Relaxed crystal structures

MgZrCl6 (P-31c), relaxed in r2SCAN+rVV10:
{"group": "P-31c", "cell": {"a": 6.328, "c": 11.719}, "sites": [["Mg", "2a", 0, 0, 0.25], ["Zr", "2c", "1/3", "2/3", 0.25], ["Cl", "12i", 0.0228, 0.3358, 0.1294]]}

Li2MgCl4 (Fd-3m), relaxed in r2SCAN+rVV10:
{"group": "Fd-3m", "origin": 2, "cell": {"a": 10.403}, "sites": [["Mg", "8a", 0.125, 0.125, 0.125], ["Li", "16d", 0.5, 0.5, 0.5], ["Cl", "32e", 0.2554, 0.2554, 0.2554]]}

Pb2MgCl6 (P-3), relaxed in r2SCAN+rVV10:
{"group": "P-3", "cell": {"a": 6.972, "c": 5.205}, "sites": [["Mg", "1a", 0, 0, 0], ["Pb", "2d", "1/3", "2/3", 0.1604], ["Cl", "6g", 0.348, 0.2561, 0.2448]]}

Sr2MgCl6 (P-3), relaxed in r2SCAN+rVV10:
{"group": "P-3", "cell": {"a": 7.021, "c": 4.936}, "sites": [["Mg", "1a", 0, 0, 0], ["Sr", "2d", "1/3", "2/3", 0.2478], ["Cl", "6g", 0.3553, 0.2626, 0.2443]]}

Ba2MgCl6 (P-3), relaxed in r2SCAN+rVV10:
{"group": "P-3", "cell": {"a": 7.05, "c": 5.278}, "sites": [["Mg", "1a", 0, 0, 0], ["Ba", "2d", "1/3", "2/3", 0.2519], ["Cl", "6g", 0.3472, 0.2323, 0.2426]]}

Na2MgCl4 (Fd-3m), relaxed in r2SCAN+rVV10:
{"group": "Fd-3m", "origin": 2, "cell": {"a": 10.992}, "sites": [["Mg", "8a", 0.125, 0.125, 0.125], ["Na", "16d", 0.5, 0.5, 0.5], ["Cl", "32e", 0.2488, 0.2488, 0.2488]]}

CaMgCl4 (I41/a), relaxed in r2SCAN+rVV10:
{"group": "I4_1/a", "origin": 2, "cell": {"a": 6.432, "c": 13.744}, "sites": [["Mg", "4a", 0, 0.25, 0.125], ["Ca", "4b", 0, 0.25, 0.625], ["Cl", "16f", 0.1753, -0.0178, 0.2093]]}

Li2MgCl4 (Fd-3m), relaxed in r2SCAN:
{"group": "Fd-3m", "origin": 2, "cell": {"a": 10.468}, "sites": [["Mg", "8a", 0.125, 0.125, 0.125], ["Li", "16d", 0.5, 0.5, 0.5], ["Cl", "32e", 0.255, 0.255, 0.255]]}

Li2MgCl4 (Cmmm), relaxed in r2SCAN+rVV10:
{"group": "Cmmm", "cell": {"a": 7.2, "b": 10.256, "c": 3.608}, "sites": [["Li", "4e", 0.25, 0.25, 0], ["Mg", "2c", 0.5, 0, 0.5], ["Cl", "4g", 0.261, 0, 0], ["Cl", "4j", 0, 0.2581, 0.5]]}

Li2MgCl4 (P4122), relaxed in r2SCAN+rVV10:
{"group": "P4_122", "cell": {"a": 7.328, "c": 10.331}, "sites": [["Li", "4a", 0, 0.2359, 0], ["Mg", "4b", 0.5, 0.241, 0], ["Li", "4c", 0.2492, 0.2492, 0.375], ["Cl", "8d", 0.9872, 0.2545, 0.2456], ["Cl", "8d", 0.5144, 0.2555, 0.242]]}

Na2MgCl4 (Imma), relaxed in r2SCAN+rVV10:
{"group": "Imma", "cell": {"a": 7.756, "b": 7.592, "c": 11.469}, "sites": [["Na", "4e", 0, 0.25, 0.134], ["Na", "4d", 0.25, 0.25, 0.75], ["Mg", "4b", 0, 0, 0.5], ["Cl", "8h", 0, 0.9947, 0.2856], ["Cl", "8i", 0.2778, 0.25, 0.9957]]}
